Relaxed structures from a DFT study of the bcc Mo(110) / CsCl-type IrAl(110) junction

They can include metastable forms and reference structures, such as a clean host or a free molecule. Learned potentials proposed many of the starting structures, and made any amorphous part.

The stack (10 Al, 10 Ir and 20 Mo atoms), relaxed in r2SCAN under constraints:
40
Lattice="5.3212 0 0 -1.7737 5.0169 0 0 0 33" pbc="T T F"
Mo 0.887 1.254 6.5
Mo 3.547 1.254 6.5
Mo 0 3.763 6.5
Mo 2.661 3.763 6.5
Mo 0 0 8.778
Mo 2.661 0 8.778
Mo -0.887 2.508 8.778
Mo 1.774 2.508 8.778
Mo 0.887 1.254 11.04
Mo 2.661 3.763 11.04
Mo 3.547 1.254 11.071
Mo 0 3.763 11.071
Mo 2.661 0 13.3
Mo -0.887 2.509 13.3
Mo 0 0 13.352
Mo 1.774 2.508 13.352
Mo 0.887 1.254 15.596
Mo 3.547 1.254 15.593
Mo 0 3.763 15.593
Mo 2.66 3.763 15.596
Al 0 0 17.848
Ir 2.66 0 17.845
Ir -0.887 2.509 17.845
Al 1.773 2.509 17.848
Ir 0.887 1.254 19.948
Al 3.547 1.254 19.928
Al 0 3.763 19.928
Ir 2.66 3.763 19.948
Al 0 0 22.027
Ir 2.66 0 22.003
Ir -0.887 2.509 22.003
Al 1.774 2.509 22.027
Ir 0.887 1.254 24.08
Al 3.547 1.254 24.08
Al 0 3.763 24.08
Ir 2.66 3.763 24.08
Al 0 0 26.153
Ir 2.66 0 26.153
Ir -0.887 2.509 26.153
Al 1.774 2.509 26.153

One of the parted halves (20 Mo atoms), relaxed in r2SCAN with the first 8 atoms held:
20
Lattice="5.3212 0 0 -1.7737 5.0169 0 0 0 33" pbc="T T F"
Mo 0.887 1.254 6.5
Mo 3.547 1.254 6.5
Mo 0 3.763 6.5
Mo 2.661 3.763 6.5
Mo 0 0 8.778
Mo 2.661 0 8.778
Mo -0.887 2.508 8.778
Mo 1.774 2.508 8.778
Mo 0.888 1.255 11.053
Mo 3.548 1.255 11.053
Mo 0 3.763 11.053
Mo 2.661 3.763 11.053
Mo 0.001 0.001 13.331
Mo 2.662 0.001 13.331
Mo -0.886 2.509 13.331
Mo 1.775 2.51 13.331
Mo 0.888 1.256 15.532
Mo 3.549 1.256 15.532
Mo 0.003 3.764 15.532
Mo 2.662 3.765 15.532

One of the parted halves (10 Al and 10 Ir atoms), relaxed in r2SCAN with the first 8 atoms held:
20
Lattice="5.3212 0 0 -1.7737 5.0169 0 0 0 33" pbc="T T F"
Ir 0.887 1.254 24.08
Al 3.547 1.254 24.08
Al 0 3.763 24.08
Ir 2.66 3.763 24.08
Al 0 0 26.153
Ir 2.66 0 26.153
Ir -0.887 2.509 26.153
Al 1.774 2.509 26.153
Al 0.001 0 17.779
Al 1.775 2.508 17.779
Ir 2.661 0 17.949
Ir -0.886 2.508 17.949
Al 3.548 1.254 19.902
Al 0 3.763 19.902
Ir 0.887 1.255 19.986
Ir 2.661 3.763 19.986
Al 0 0 22.015
Ir 2.661 0 22.016
Ir -0.887 2.509 22.016
Al 1.774 2.509 22.015
